Relaxed structures: P-3m1 MgCl2(0001) on P41212 MgAs4(100)

15 cells of MgCl2(0001) on 2 of MgAs4(100), with [11-20] along [010]; the film is strained by +1.2% and −0.4% in the plane and −0.2% along its normal. The learned potential PET-MAD placed the film on the substrate, for up to three pairs of terminations. DFT then relaxed up to 6 Å on each side of the interface, with the rest of the substrate held and the rest of the film rigid, and the same atoms of each slab alone.

The interface (144 As, 120 Cl and 96 Mg atoms), relaxed in r2SCAN+rVV10:
360
Lattice="-10.801 0 0 -5.4005 -15.8457 0 0 0 61.44" pbc="T T F"
As -7.638 -2.043 6.954
As -2.237 -2.043 6.954
Mg -9.094 -4.253 7.158
Mg -3.693 -4.253 7.158
As -7.94 -6.456 7.674
As -2.539 -6.456 7.674
As -15.847 -15.626 8.197
As -10.447 -15.626 8.197
As -11.386 -3.358 8.157
As -5.986 -3.358 8.157
As -8.383 -0.866 8.96
As -2.982 -0.866 8.96
Mg -9.628 -7.772 9.218
Mg -4.228 -7.772 9.218
As -10.937 -13.681 9.325
As -5.537 -13.681 9.325
As -7.321 -4.952 9.499
As -1.92 -4.952 9.499
As -11.313 -9.889 9.639
As -5.912 -9.889 9.639
As -10.316 -2.037 9.939
As -4.915 -2.037 9.939
As -14.354 -12.554 10.181
As -8.953 -12.554 10.181
As -10.727 -5.83 10.576
As -5.326 -5.83 10.576
As -13.034 -8.683 10.847
As -7.634 -8.683 10.847
Mg -11.877 -15.803 10.93
Mg -6.476 -15.803 10.93
As -10.424 -11.103 11.542
As -5.023 -11.103 11.542
Mg -9.123 -3.95 11.566
Mg -3.722 -3.95 11.566
As -13.396 -13.866 11.983
As -7.996 -13.866 11.983
As -11.736 -7.173 12.292
As -6.336 -7.173 12.292
As -7.536 -1.96 12.436
As -2.136 -1.96 12.436
As -14.039 -9.904 12.679
As -8.639 -9.904 12.679
As -15.256 -15.1 12.916
As -9.855 -15.1 12.916
As -8.224 -5.942 13.094
As -2.824 -5.942 13.094
As -11.162 -3.215 13.502
As -5.761 -3.215 13.502
Mg -12.435 -11.884 13.622
Mg -7.035 -11.884 13.622
Mg -9.735 -7.923 14.19
Mg -4.334 -7.923 14.19
As -8.461 -0.746 14.31
As -3.061 -0.746 14.31
As -10.925 -13.865 14.718
As -5.524 -13.865 14.718
As -7.155 -4.708 14.896
As -1.754 -4.708 14.896
As -11.339 -9.903 15.132
As -5.939 -9.903 15.132
As -10.263 -1.98 15.38
As -4.862 -1.98 15.38
As -14.447 -12.63 15.617
As -9.047 -12.63 15.617
As -10.677 -5.942 15.794
As -5.277 -5.942 15.794
As -13.141 -8.669 16.202
As -7.74 -8.669 16.202
Mg -6.467 0 16.322
Mg -1.066 0 16.322
Mg -9.167 -3.961 16.89
Mg -3.766 -3.961 16.89
As -10.441 -11.138 17.01
As -5.04 -11.138 17.01
As -13.378 -13.865 17.418
As -7.977 -13.865 17.418
As -11.747 -7.177 17.596
As -6.346 -7.177 17.596
As -7.563 -1.981 17.833
As -2.162 -1.981 17.833
As -14.039 -9.904 18.08
As -8.639 -9.904 18.08
As -15.256 -15.1 18.317
As -9.855 -15.1 18.317
As -8.224 -5.942 18.494
As -2.824 -5.942 18.494
As -11.162 -3.215 18.902
As -5.761 -3.215 18.902
Mg -12.435 -11.884 19.023
Mg -7.035 -11.884 19.023
Mg -9.735 -7.923 19.59
Mg -4.334 -7.923 19.59
As -8.461 -0.746 19.711
As -3.061 -0.746 19.711
As -10.925 -13.865 20.118
As -5.524 -13.865 20.118
As -7.155 -4.708 20.296
As -1.754 -4.708 20.296
As -11.339 -9.903 20.533
As -5.939 -9.903 20.533
As -10.263 -1.98 20.78
As -4.862 -1.98 20.78
As -14.447 -12.63 21.017
As -9.047 -12.63 21.017
As -10.677 -5.942 21.195
As -5.277 -5.942 21.195
As -13.141 -8.669 21.602
As -7.74 -8.669 21.602
Mg -6.467 0 21.723
Mg -1.066 0 21.723
Mg -9.167 -3.961 22.291
Mg -3.766 -3.961 22.291
As -10.441 -11.138 22.411
As -5.04 -11.138 22.411
As -13.378 -13.865 22.819
As -7.977 -13.865 22.819
As -11.747 -7.177 22.996
As -6.346 -7.177 22.996
As -7.563 -1.981 23.233
As -2.162 -1.981 23.233
As -14.039 -9.904 23.48
As -8.639 -9.904 23.48
As -15.256 -15.1 23.717
As -9.855 -15.1 23.717
As -8.224 -5.942 23.895
As -2.824 -5.942 23.895
As -11.162 -3.215 24.303
As -5.761 -3.215 24.303
Mg -12.435 -11.884 24.423
Mg -7.035 -11.884 24.423
Mg -9.735 -7.923 24.991
Mg -4.334 -7.923 24.991
As -8.461 -0.746 25.111
As -3.061 -0.746 25.111
As -10.925 -13.865 25.519
As -5.524 -13.865 25.519
As -7.155 -4.708 25.697
As -1.754 -4.708 25.697
As -11.307 -9.905 25.954
As -5.916 -9.895 25.95
As -10.242 -2.004 26.184
As -4.84 -2.008 26.183
As -14.428 -12.628 26.314
As -9.03 -12.63 26.329
As -10.715 -5.973 26.628
As -5.315 -5.971 26.636
Mg -6.422 -0.013 27.041
Mg -1.037 -0.009 27.04
As -13.118 -8.719 27.083
As -7.722 -8.715 27.099
Mg -9.176 -4.054 27.647
Mg -3.789 -4.043 27.66
As -10.314 -11.123 27.796
As -4.914 -11.121 27.78
As -13.392 -13.959 28.026
As -8.009 -13.956 28.052
As -11.699 -7.24 28.459
As -6.302 -7.233 28.472
As -2.302 -1.938 28.641
As -7.657 -1.976 28.65
As -13.983 -9.93 28.998
As -8.582 -9.926 29.02
As -15.394 -14.826 29.062
As -10.008 -14.821 29.108
As -8.279 -6.123 29.384
As -2.88 -6.142 29.372
Mg -12.297 -12.055 29.47
Mg -6.882 -12.044 29.457
As -11.12 -3.07 29.578
As -5.681 -3.071 29.662
As -2.332 -4.152 30.424
As -7.729 -4.134 30.449
As -8.701 -0.599 30.392
As -3.281 -0.568 30.433
As -10.591 -13.411 31.008
As -5.129 -13.391 30.951
As -10.407 -1.881 31.533
Mg -11.932 -15.508 31.616
Mg -6.443 -15.486 31.581
As -4.966 -1.85 31.616
Cl -13.188 -15.655 34.313
Cl -15.015 -12.463 34.332
Cl -11.44 -12.476 34.346
Cl -7.827 -12.494 34.32
Cl -13.225 -9.294 34.301
Cl -9.629 -9.295 34.283
Cl -6.028 -9.298 34.284
Cl -4.239 -6.1 34.337
Cl -9.617 -15.64 34.406
Cl -6.065 -15.636 34.365
Cl -11.41 -6.1 34.352
Cl -7.832 -6.109 34.373
Cl -2.407 -2.944 34.388
Cl -9.596 -2.991 34.534
Cl -6.08 -2.99 34.488
Mg -4.226 -8.237 35.649
Mg -15.017 -14.524 35.694
Mg -13.228 -11.382 35.687
Mg -9.628 -11.386 35.653
Mg -6.027 -11.391 35.658
Mg -11.428 -8.239 35.657
Mg -7.828 -8.248 35.655
Mg -2.428 -5.087 35.711
Mg -11.413 -14.548 35.751
Mg -7.85 -14.538 35.778
Mg -9.622 -5.112 35.804
Mg -6.031 -5.109 35.779
Mg -11.435 -1.954 35.812
Mg -4.223 -1.924 35.761
Mg -7.822 -1.953 35.872
Cl -7.827 -10.353 37.03
Cl -11.423 -10.34 37.043
Cl -4.232 -10.34 37.041
Cl -13.231 -7.204 37.048
Cl -13.23 -13.512 37.072
Cl -9.633 -13.474 37.103
Cl -6.018 -13.498 37.07
Cl -9.63 -7.238 37.078
Cl -6.022 -7.231 37.069
Cl -4.209 -4.03 37.118
Cl -9.632 -0.77 37.09
Cl -6.024 -0.81 37.127
Cl -2.422 -0.827 37.12
Cl -11.453 -4.052 37.155
Cl -7.819 -4.072 37.209
Cl -13.229 -15.616 40.189
Cl -9.629 -15.616 40.189
Cl -6.028 -15.616 40.189
Cl -15.029 -12.447 40.189
Cl -11.429 -12.447 40.189
Cl -7.828 -12.447 40.189
Cl -13.229 -9.278 40.189
Cl -9.629 -9.278 40.189
Cl -6.028 -9.278 40.189
Cl -11.429 -6.108 40.189
Cl -7.828 -6.108 40.189
Cl -4.228 -6.108 40.189
Cl -9.629 -2.939 40.189
Cl -6.028 -2.939 40.189
Cl -2.428 -2.939 40.189
Mg -15.029 -14.558 41.55
Mg -11.429 -14.558 41.55
Mg -7.828 -14.558 41.55
Mg -13.229 -11.389 41.55
Mg -9.628 -11.389 41.55
Mg -6.028 -11.389 41.55
Mg -11.428 -8.219 41.55
Mg -7.828 -8.219 41.55
Mg -4.228 -8.219 41.55
Mg -9.628 -5.05 41.55
Mg -6.028 -5.05 41.55
Mg -2.428 -5.05 41.55
Mg -11.428 -1.881 41.55
Mg -7.828 -1.881 41.55
Mg -4.228 -1.881 41.55
Cl -13.229 -13.499 42.909
Cl -9.629 -13.499 42.909
Cl -6.028 -13.499 42.909
Cl -11.429 -10.33 42.909
Cl -7.829 -10.33 42.909
Cl -4.228 -10.33 42.909
Cl -13.229 -7.16 42.909
Cl -9.629 -7.16 42.909
Cl -6.028 -7.16 42.909
Cl -11.429 -3.991 42.909
Cl -7.828 -3.991 42.909
Cl -4.228 -3.991 42.909
Cl -9.629 -0.822 42.909
Cl -6.028 -0.822 42.909
Cl -2.428 -0.822 42.909
Cl -13.229 -15.616 46.021
Cl -9.629 -15.616 46.021
Cl -6.028 -15.616 46.021
Cl -15.029 -12.447 46.021
Cl -11.429 -12.447 46.021
Cl -7.828 -12.447 46.021
Cl -13.229 -9.278 46.021
Cl -9.629 -9.278 46.021
Cl -6.028 -9.278 46.021
Cl -11.429 -6.108 46.021
Cl -7.828 -6.108 46.021
Cl -4.228 -6.108 46.021
Cl -9.629 -2.939 46.021
Cl -6.028 -2.939 46.021
Cl -2.428 -2.939 46.021
Mg -15.029 -14.558 47.382
Mg -11.429 -14.558 47.382
Mg -7.828 -14.558 47.382
Mg -13.229 -11.389 47.382
Mg -9.628 -11.389 47.382
Mg -6.028 -11.389 47.382
Mg -11.428 -8.219 47.382
Mg -7.828 -8.219 47.382
Mg -4.228 -8.219 47.382
Mg -9.628 -5.05 47.382
Mg -6.028 -5.05 47.382
Mg -2.428 -5.05 47.382
Mg -11.428 -1.881 47.382
Mg -7.828 -1.881 47.382
Mg -4.228 -1.881 47.382
Cl -13.229 -13.499 48.741
Cl -9.629 -13.499 48.741
Cl -6.028 -13.499 48.741
Cl -11.429 -10.33 48.741
Cl -7.829 -10.33 48.741
Cl -4.228 -10.33 48.741
Cl -13.229 -7.16 48.741
Cl -9.629 -7.16 48.741
Cl -6.028 -7.16 48.741
Cl -11.429 -3.991 48.741
Cl -7.828 -3.991 48.741
Cl -4.228 -3.991 48.741
Cl -9.629 -0.822 48.741
Cl -6.028 -0.822 48.741
Cl -2.428 -0.822 48.741
Cl -13.235 -15.596 51.833
Cl -9.635 -15.596 51.833
Cl -6.034 -15.596 51.833
Cl -11.435 -12.427 51.833
Cl -7.835 -12.427 51.833
Cl -4.234 -12.427 51.833
Cl -13.235 -9.258 51.833
Cl -9.635 -9.258 51.833
Cl -6.034 -9.258 51.833
Cl -11.435 -6.089 51.833
Cl -7.835 -6.089 51.833
Cl -4.234 -6.089 51.833
Cl -9.635 -2.92 51.833
Cl -6.034 -2.92 51.833
Cl -2.434 -2.92 51.833
Mg -15.036 -14.538 53.193
Mg -11.436 -14.538 53.193
Mg -7.836 -14.538 53.193
Mg -13.236 -11.369 53.193
Mg -9.636 -11.369 53.193
Mg -6.035 -11.369 53.193
Mg -11.436 -8.2 53.193
Mg -7.836 -8.2 53.193
Mg -4.235 -8.2 53.193
Mg -9.636 -5.031 53.193
Mg -6.035 -5.031 53.193
Mg -2.435 -5.031 53.193
Mg -7.836 -1.862 53.193
Mg -4.235 -1.862 53.193
Mg -0.635 -1.862 53.193
Cl -13.234 -13.481 54.565
Cl -9.634 -13.481 54.565
Cl -6.033 -13.481 54.565
Cl -11.434 -10.312 54.565
Cl -7.834 -10.312 54.565
Cl -4.233 -10.312 54.565
Cl -13.234 -7.142 54.565
Cl -9.634 -7.142 54.565
Cl -6.033 -7.142 54.565
Cl -11.434 -3.973 54.565
Cl -7.834 -3.973 54.565
Cl -4.233 -3.973 54.565
Cl -9.634 -0.804 54.565
Cl -6.033 -0.804 54.565
Cl -2.433 -0.804 54.565

The strained slab of P-3m1 MgCl2(0001) alone (120 Cl and 60 Mg atoms), relaxed in r2SCAN+rVV10:
180
Lattice="-10.801 0 0 -5.4005 -15.8457 0 0 0 33.6" pbc="T T F"
Cl -13.244 -15.637 6.708
Cl -9.643 -15.636 6.707
Cl -6.045 -15.638 6.709
Cl -15.044 -12.469 6.706
Cl -11.444 -12.468 6.709
Cl -7.842 -12.468 6.709
Cl -13.245 -9.298 6.707
Cl -9.645 -9.299 6.707
Cl -6.044 -9.298 6.708
Cl -11.445 -6.13 6.707
Cl -7.845 -6.13 6.708
Cl -4.245 -6.13 6.708
Cl -9.645 -2.96 6.709
Cl -6.044 -2.962 6.71
Cl -2.444 -2.96 6.708
Mg -15.045 -14.576 8.078
Mg -11.444 -14.577 8.078
Mg -7.844 -14.576 8.078
Mg -13.246 -11.408 8.078
Mg -9.644 -11.408 8.078
Mg -6.043 -11.407 8.078
Mg -11.445 -8.24 8.079
Mg -7.845 -8.239 8.077
Mg -4.244 -8.238 8.078
Mg -9.645 -5.069 8.079
Mg -6.045 -5.071 8.08
Mg -2.445 -5.069 8.078
Mg -11.446 -1.901 8.079
Mg -7.845 -1.9 8.078
Mg -4.245 -1.899 8.078
Cl -13.243 -13.52 9.437
Cl -9.643 -13.52 9.438
Cl -6.043 -13.52 9.437
Cl -11.444 -10.352 9.437
Cl -7.842 -10.35 9.437
Cl -4.241 -10.349 9.44
Cl -13.243 -7.182 9.438
Cl -9.643 -7.181 9.438
Cl -6.045 -7.182 9.437
Cl -11.444 -4.013 9.438
Cl -7.843 -4.012 9.438
Cl -4.245 -4.011 9.438
Cl -9.644 -0.843 9.437
Cl -6.045 -0.844 9.44
Cl -2.442 -0.842 9.438
Cl -13.236 -15.613 12.518
Cl -9.636 -15.613 12.518
Cl -6.036 -15.613 12.518
Cl -15.036 -12.444 12.518
Cl -11.436 -12.444 12.518
Cl -7.836 -12.444 12.518
Cl -13.236 -9.275 12.518
Cl -9.636 -9.275 12.518
Cl -6.036 -9.275 12.518
Cl -11.436 -6.106 12.518
Cl -7.836 -6.106 12.518
Cl -4.235 -6.106 12.518
Cl -9.636 -2.937 12.518
Cl -6.036 -2.937 12.518
Cl -2.435 -2.937 12.518
Mg -15.036 -14.555 13.879
Mg -11.436 -14.555 13.879
Mg -7.835 -14.555 13.879
Mg -13.236 -11.386 13.879
Mg -9.636 -11.386 13.879
Mg -6.035 -11.386 13.879
Mg -11.436 -8.217 13.879
Mg -7.835 -8.217 13.879
Mg -4.235 -8.217 13.879
Mg -9.636 -5.048 13.879
Mg -6.035 -5.048 13.879
Mg -2.435 -5.048 13.879
Mg -11.436 -1.878 13.879
Mg -7.835 -1.878 13.879
Mg -4.235 -1.878 13.879
Cl -13.236 -13.496 15.239
Cl -9.636 -13.496 15.239
Cl -6.036 -13.496 15.239
Cl -11.436 -10.327 15.239
Cl -7.836 -10.327 15.239
Cl -4.236 -10.327 15.239
Cl -13.236 -7.158 15.239
Cl -9.636 -7.158 15.239
Cl -6.036 -7.158 15.239
Cl -11.436 -3.988 15.239
Cl -7.836 -3.988 15.239
Cl -4.236 -3.988 15.239
Cl -9.636 -0.819 15.239
Cl -6.036 -0.819 15.239
Cl -2.435 -0.819 15.239
Cl -13.236 -15.613 18.35
Cl -9.636 -15.613 18.35
Cl -6.036 -15.613 18.35
Cl -15.036 -12.444 18.35
Cl -11.436 -12.444 18.35
Cl -7.836 -12.444 18.35
Cl -13.236 -9.275 18.35
Cl -9.636 -9.275 18.35
Cl -6.036 -9.275 18.35
Cl -11.436 -6.106 18.35
Cl -7.836 -6.106 18.35
Cl -4.235 -6.106 18.35
Cl -9.636 -2.937 18.35
Cl -6.036 -2.937 18.35
Cl -2.435 -2.937 18.35
Mg -15.036 -14.555 19.711
Mg -11.436 -14.555 19.711
Mg -7.835 -14.555 19.711
Mg -13.236 -11.386 19.711
Mg -9.636 -11.386 19.711
Mg -6.035 -11.386 19.711
Mg -11.436 -8.217 19.711
Mg -7.835 -8.217 19.711
Mg -4.235 -8.217 19.711
Mg -9.636 -5.048 19.711
Mg -6.035 -5.048 19.711
Mg -2.435 -5.048 19.711
Mg -11.436 -1.878 19.711
Mg -7.835 -1.878 19.711
Mg -4.235 -1.878 19.711
Cl -13.236 -13.496 21.071
Cl -9.636 -13.496 21.071
Cl -6.036 -13.496 21.071
Cl -11.436 -10.327 21.071
Cl -7.836 -10.327 21.071
Cl -4.236 -10.327 21.071
Cl -13.236 -7.158 21.071
Cl -9.636 -7.158 21.071
Cl -6.036 -7.158 21.071
Cl -11.436 -3.988 21.071
Cl -7.836 -3.988 21.071
Cl -4.236 -3.988 21.071
Cl -9.636 -0.819 21.071
Cl -6.036 -0.819 21.071
Cl -2.435 -0.819 21.071
Cl -13.242 -15.593 24.163
Cl -9.642 -15.593 24.163
Cl -6.042 -15.593 24.163
Cl -11.442 -12.424 24.163
Cl -7.842 -12.424 24.163
Cl -4.242 -12.424 24.163
Cl -13.242 -9.255 24.163
Cl -9.642 -9.255 24.163
Cl -6.042 -9.255 24.163
Cl -11.442 -6.086 24.163
Cl -7.842 -6.086 24.163
Cl -4.242 -6.086 24.163
Cl -9.642 -2.917 24.163
Cl -6.042 -2.917 24.163
Cl -2.441 -2.917 24.163
Mg -15.044 -14.535 25.522
Mg -11.443 -14.535 25.522
Mg -7.843 -14.535 25.522
Mg -13.243 -11.366 25.522
Mg -9.643 -11.366 25.522
Mg -6.043 -11.366 25.522
Mg -11.443 -8.197 25.522
Mg -7.843 -8.197 25.522
Mg -4.243 -8.197 25.522
Mg -9.643 -5.028 25.522
Mg -6.043 -5.028 25.522
Mg -2.442 -5.028 25.522
Mg -7.843 -1.859 25.522
Mg -4.243 -1.859 25.522
Mg -0.642 -1.859 25.522
Cl -13.241 -13.478 26.894
Cl -9.641 -13.478 26.894
Cl -6.041 -13.478 26.894
Cl -11.441 -10.309 26.894
Cl -7.841 -10.309 26.894
Cl -4.24 -10.309 26.894
Cl -9.641 -7.14 26.894
Cl -6.041 -7.14 26.894
Cl -2.44 -7.14 26.894
Cl -11.441 -3.971 26.894
Cl -7.841 -3.971 26.894
Cl -4.24 -3.971 26.894
Cl -9.641 -0.801 26.894
Cl -6.041 -0.801 26.894
Cl -2.44 -0.801 26.894
